Relaxed structures: Cmmm BiTi8O7(010) on P-6m2 WC(10-11)

1 cell of BiTi8O7(010) on 2 of WC(10-11), with [001] along [1-210]; the film is strained by −2.8% and −3.6% in the plane and +2.4% along its normal. The learned potential PET-MAD placed the film on the substrate, for up to three pairs of terminations. DFT then relaxed up to 6 Å on each side of the interface, with the rest of the substrate held and the rest of the film rigid, and the same atoms of each slab alone.

The interface (2 Bi, 14 C, 14 O, 16 Ti and 14 W atoms), relaxed in r2SCAN+rVV10:
60
Lattice="2.9049 0 0 0 7.5774 0 0 0 43.2" pbc="T T F"
C 2.902 2.945 7.292
C 1.45 6.734 7.292
W 1.454 1.397 7.578
W 0.002 5.185 7.578
C 2.904 0.858 9.135
C 1.452 4.646 9.135
W 2.904 3.023 9.427
W 1.452 6.812 9.427
C 1.451 2.512 11.03
C 2.904 6.301 11.03
W 0 0.901 11.334
W 1.453 4.69 11.334
C 1.453 0.393 12.913
C 0 4.182 12.913
W 1.453 2.566 13.227
W 0 6.355 13.227
C 0 2.059 14.808
C 1.452 5.857 14.799
W 1.452 0.456 15.108
W 0 4.237 15.099
C 1.452 3.729 16.647
C 0 7.522 16.684
W 2.905 2.123 17.007
W 1.452 5.901 16.994
C 0 5.396 18.602
C 1.452 1.622 18.701
W 1.453 3.804 18.794
W 2.904 7.55 18.81
Ti 0.002 2.124 20.517
Ti 0.002 4.868 20.799
O 1.456 3.461 20.994
Bi 1.454 7.272 21.271
O 0.002 2.128 22.986
O 0.002 4.831 22.999
Ti 1.454 1.132 23.887
Ti 1.454 5.844 23.914
O 0.002 7.271 24.053
Ti 0.002 3.474 24.415
Ti 0.002 7.275 26.014
O 0.002 3.489 26.436
Ti 1.454 2.057 26.573
Ti 1.454 4.921 26.576
O 2.905 1.034 27.502
O 0.003 5.942 27.507
Ti 2.904 1.036 29.517
Bi 1.454 3.489 29.52
Ti 0.004 5.943 29.526
O 1.454 7.278 29.519
O 0.004 1.049 31.524
O 0.006 5.935 31.528
Ti 1.457 2.076 32.475
Ti 1.458 4.908 32.478
O 0.004 3.493 32.616
Ti 0.003 7.282 32.973
Ti 0.003 3.494 34.643
O 0.004 7.281 34.975
Ti 1.458 1.153 35.09
Ti 1.456 5.833 35.09
O 0.005 2.075 35.944
O 0.003 4.908 35.946

The slab of P-6m2 WC(10-11) alone (14 C and 14 W atoms), relaxed in r2SCAN+rVV10:
28
Lattice="2.9049 0 0 0 7.5774 0 0 0 25.6" pbc="T T F"
C 2.902 2.945 7.054
C 1.45 6.734 7.054
W 1.454 1.397 7.34
W 0.002 5.185 7.34
C 2.904 0.858 8.897
C 1.452 4.646 8.897
W 2.904 3.023 9.189
W 1.452 6.812 9.189
C 1.451 2.512 10.792
C 2.904 6.301 10.792
W 0 0.901 11.096
W 1.453 4.69 11.096
C 1.453 0.393 12.675
C 0 4.182 12.675
W 1.453 2.566 12.989
W 0 6.355 12.989
C 0 2.058 14.561
C 1.453 5.847 14.561
W 1.453 0.445 14.867
W 0 4.234 14.867
C 1.453 3.731 16.465
C 0 7.52 16.465
W 0 2.108 16.744
W 1.453 5.897 16.744
C 1.452 1.61 18.316
C 0 5.399 18.316
W 0 0.006 18.558
W 1.453 3.795 18.558

The strained slab of Cmmm BiTi8O7(010) alone (2 Bi, 14 O and 16 Ti atoms), relaxed in r2SCAN+rVV10:
32
Lattice="2.9049 0 0 0 7.5774 0 0 0 28.8" pbc="T T F"
Bi 1.456 7.297 6.908
O 1.456 3.508 7.003
Ti 0.003 2.154 7.36
Ti 0.003 4.863 7.358
O 0.003 2.22 9.278
O 0.003 4.8 9.276
Ti 1.456 1.126 10.155
Ti 1.456 5.895 10.152
O 0.003 7.299 10.231
Ti 0.003 3.511 10.754
Ti 0.003 7.297 12.295
O 0.003 3.511 12.717
Ti 1.456 2.079 12.854
Ti 1.456 4.943 12.857
O 0.001 1.056 13.783
O 0.004 5.965 13.787
Ti 0 1.058 15.798
Bi 1.456 3.511 15.802
Ti 0.006 5.965 15.807
O 1.456 7.301 15.8
O 0.006 1.071 17.805
O 0.007 5.957 17.809
Ti 1.459 2.098 18.756
Ti 1.46 4.93 18.759
O 0.006 3.515 18.897
Ti 0.004 7.304 19.254
Ti 0.005 3.517 20.924
O 0.005 7.303 21.256
Ti 1.459 1.175 21.37
Ti 1.458 5.855 21.372
O 0.006 2.097 22.226
O 0.005 4.93 22.227

The interface (2 Bi, 14 C, 14 O, 16 Ti and 14 W atoms), relaxed in r2SCAN+rVV10:
60
Lattice="2.9049 0 0 0 7.5774 0 0 0 43.2" pbc="T T F"
C 2.902 2.945 7.036
C 1.45 6.734 7.036
W 1.454 1.397 7.322
W 0.002 5.185 7.322
C 2.904 0.858 8.879
C 1.452 4.646 8.879
W 2.904 3.023 9.171
W 1.452 6.812 9.171
C 1.451 2.512 10.774
C 2.904 6.301 10.774
W 0 0.901 11.078
W 1.453 4.69 11.078
C 1.453 0.393 12.657
C 0 4.182 12.657
W 1.453 2.566 12.971
W 0 6.355 12.971
C 0 2.061 14.539
C 1.452 5.853 14.542
W 1.452 0.446 14.848
W 0 4.235 14.845
C 1.452 3.734 16.416
C 0 7.53 16.431
W 0 2.107 16.739
W 1.452 5.899 16.741
C 0 5.43 18.235
C 1.452 1.61 18.26
W 0 0.005 18.596
W 1.452 3.786 18.574
O 1.452 7.237 20.271
O 1.452 4.512 20.491
Ti 2.904 0.697 21.356
Ti 2.905 3.489 21.373
O 1.452 2.078 21.466
Ti 1.452 5.907 21.833
Ti 1.452 2.094 23.483
O 1.452 5.894 23.855
Ti 2.904 4.495 23.987
Ti 2.905 7.285 24.001
O 1.452 0.769 24.922
O 1.452 3.43 24.913
Ti 1.454 0.759 26.943
O 2.904 2.094 26.937
Ti 1.449 3.429 26.935
Bi 2.905 5.883 26.938
O 1.453 0.759 28.957
O 1.451 3.427 28.954
Ti 2.904 4.453 29.879
Ti 2.905 7.31 29.886
O 1.452 5.881 30.022
Ti 1.452 2.095 30.444
Ti 1.452 5.877 32.02
O 1.451 2.091 32.434
Ti 0 0.675 32.554
Ti 0 3.505 32.557
O 1.454 4.538 33.51
O 1.451 7.22 33.506
Ti 1.452 4.499 35.396
Ti 1.448 7.24 35.391
O 2.901 5.872 35.716
Bi 0.002 2.081 36.166

The strained slab of Cmmm BiTi8O7(010) alone (2 Bi, 14 O and 16 Ti atoms), relaxed in r2SCAN+rVV10:
32
Lattice="2.9049 0 0 0 7.5774 0 0 0 28.8" pbc="T T F"
O 1.454 4.458 6.619
O 1.454 7.198 6.619
Ti 0.002 0.596 7.431
O 1.454 2.039 7.436
Ti 0.002 3.483 7.431
Ti 1.454 5.828 7.944
Ti 1.453 2.038 9.49
O 1.453 5.828 9.954
Ti 0 4.417 10.082
Ti 0.001 7.239 10.084
O 1.453 0.73 10.979
O 1.453 3.347 10.976
Ti 1.45 0.705 13.003
O 2.9 2.041 12.997
Ti 1.445 3.375 12.995
Bi 2.901 5.829 12.998
O 1.448 0.705 15.018
O 1.446 3.373 15.014
Ti 2.9 4.399 15.94
Ti 2.901 7.256 15.947
O 1.448 5.828 16.082
Ti 1.448 2.041 16.504
Ti 1.448 5.823 18.08
O 1.447 2.037 18.494
Ti 2.901 0.621 18.614
Ti 2.901 3.451 18.618
O 1.45 4.485 19.571
O 1.446 7.166 19.567
Ti 1.447 4.445 21.456
Ti 1.444 7.186 21.451
O 2.897 5.818 21.777
Bi 2.903 2.027 22.226
